Relaxed surfaces of RhRe2 (Cmcm)

Miller indices refer to the conventional cell with roughly a = 2.8 Å, b = 14.3 Å, c = 4.3 Å. A slab's termination, or an adsorbate's site, needn't be the most stable one. Unless it was free, the lattice is the bulk crystal's, which may come from another functional.

A (001) slab (8 Re and 4 Rh atoms), relaxed in RPBE:
12
Lattice="2.7302 0 0 -1.3651 7.295 0 0 0 21.1686" pbc="T T F"
Rh 0.001 1.589 7.275
Re 0.001 6.526 7.326
Re 1.365 4.048 7.38
Re 1.365 0.78 9.421
Re -0.001 3.222 9.463
Rh 1.365 5.7 9.459
Rh 0 1.595 11.709
Re 1.366 4.073 11.706
Re 0 6.515 11.748
Re 1.364 0.769 13.843
Re 0 3.247 13.789
Rh 1.364 5.706 13.894

A (001) slab with OH added as an adsorbate (1 H, 1 O, 16 Re and 8 Rh atoms), relaxed in RPBE with the first 12 atoms held:
26
Lattice="5.4604 0 0 -1.3651 7.295 0 0 0 21.1686" pbc="T T F"
Rh 0.001 1.589 6.025
Rh 2.731 1.589 6.025
Re 1.365 4.048 6.13
Re 4.095 4.048 6.13
Re 0.001 6.526 6.076
Re 2.731 6.526 6.076
Re 1.365 0.78 8.171
Re 4.095 0.78 8.171
Re -0.001 3.222 8.213
Re 2.73 3.222 8.213
Rh 1.365 5.7 8.209
Rh 4.096 5.7 8.209
Rh -0.005 1.612 10.452
Rh 2.724 1.603 10.454
Re 1.361 4.062 10.467
Re 4.086 4.074 10.473
Re -0.019 6.504 10.476
Re 2.739 6.514 10.465
Re 1.339 0.728 12.558
Re 4.108 0.772 12.567
Re -0.065 3.187 12.613
Re 2.785 3.167 12.622
Rh 4.088 5.745 12.625
Rh 1.363 5.79 12.6
O 1.368 3.469 14.204
H 1.388 4.338 14.655

A (001) slab with OH added as an adsorbate (1 H, 1 O, 16 Re and 8 Rh atoms), relaxed in RPBE with the first 12 atoms held:
26
Lattice="5.4604 0 0 -1.3651 7.295 0 0 0 21.1686" pbc="T T F"
Rh 0.001 1.589 6.025
Rh 2.731 1.589 6.025
Re 1.365 4.048 6.13
Re 4.095 4.048 6.13
Re 0.001 6.526 6.076
Re 2.731 6.526 6.076
Re 1.365 0.78 8.171
Re 4.095 0.78 8.171
Re -0.001 3.222 8.213
Re 2.73 3.222 8.213
Rh 1.365 5.7 8.209
Rh 4.096 5.7 8.209
Rh -0.007 1.605 10.427
Rh 2.732 1.587 10.431
Re 1.338 4.068 10.46
Re 4.123 4.063 10.473
Re -0.003 6.523 10.487
Re 2.728 6.502 10.495
Re 2.71 3.281 12.466
Re 1.395 0.776 12.574
Re 4.046 0.758 12.578
Rh 1.386 5.727 12.628
Rh 4.063 5.745 12.631
Re 0.02 3.132 12.794
O -0.089 3.565 14.679
H -0.203 2.776 15.24
